Computed properties of Cu2SnS2Se (Imm2)

Cu2SnS2Se was derived from Cu2SiS2Se (Imm2; itself a constructed crystal) by replacing Si by Sn.

How was it computed?
r2SCAN: meta-GGA DFT (VASP), gave the structure
HSE06: hybrid DFT (VASP), at the r2SCAN geometry
PBEsol: plane-wave DFT (VASP), relaxed for itself
PET-OMAD-S: machine-learned potential, relaxed for itself

Computing times, on virtual CPUs of a shared Intel Xeon server
Method | k-points | One run
r2SCAN (VASP) | 11×11×11 | not given
r2SCAN (GPAW) | 11×11×11 | 11 min on 8 CPUs
PBEsol (VASP) | 11×11×11 | not given
LAK (VASP) | 11×11×11 | not given
TASK (GPAW) | 11×11×11 | 6 min on 4 CPUs
HSE06 (VASP) | 6×6×6 | not given
PET-OMAD-S | n/a | under 1 s on 1 CPU
One run is the wall time to compute the 6-atom cell from scratch, at fixed geometry with those k-points, plus any analysis of its bands, orbitals and charges, which differs between methods.

The formation energy's elemental references include the S8 molecule.

Where are the atoms?
The crystal is orthorhombic (Imm2). Its primitive cell in JSON:
{"lattice_angstrom": [[-3.9423, 0.0, 0.0], [0.0, 0.0, -5.4775], [1.9711, -5.8371, -2.7387]], "species": ["Sn", "S", "S", "Cu", "Cu", "Se"], "fractional": [[0.0, 0.0559, 0.0], [0.1769, 0.1102, 0.3539], [0.8231, 0.4641, 0.6461], [0.319, 0.6805, 0.638], [0.681, 0.3185, 0.362], [0.5, 0.7423, 0.0]]}

Cu has 3 S at 2.29 and 1 Se at 2.50 Å; Sn has 2 S at 2.42 and 2 Se at 2.61 Å.

What does the calculation predict?
Property | Method and value
Band gap (eV) | r2SCAN gives 0.00, HSE06 gives 0.58, PBEsol gives 0.00
Formation energy (eV/atom) | r2SCAN gives −0.409, PBEsol gives −0.337, PET-OMAD-S gives −0.336
Volume per atom (Å³) | r2SCAN gives 21.01, PBEsol gives 20.55, PET-OMAD-S gives 20.49
Bulk modulus (GPa) | PET-OMAD-S gives 70

It has no band gap in r2SCAN.

What is known of its stability?
At 0 K, PET-OMAD-S finds no imaginary vibration in a supercell of 48 atoms.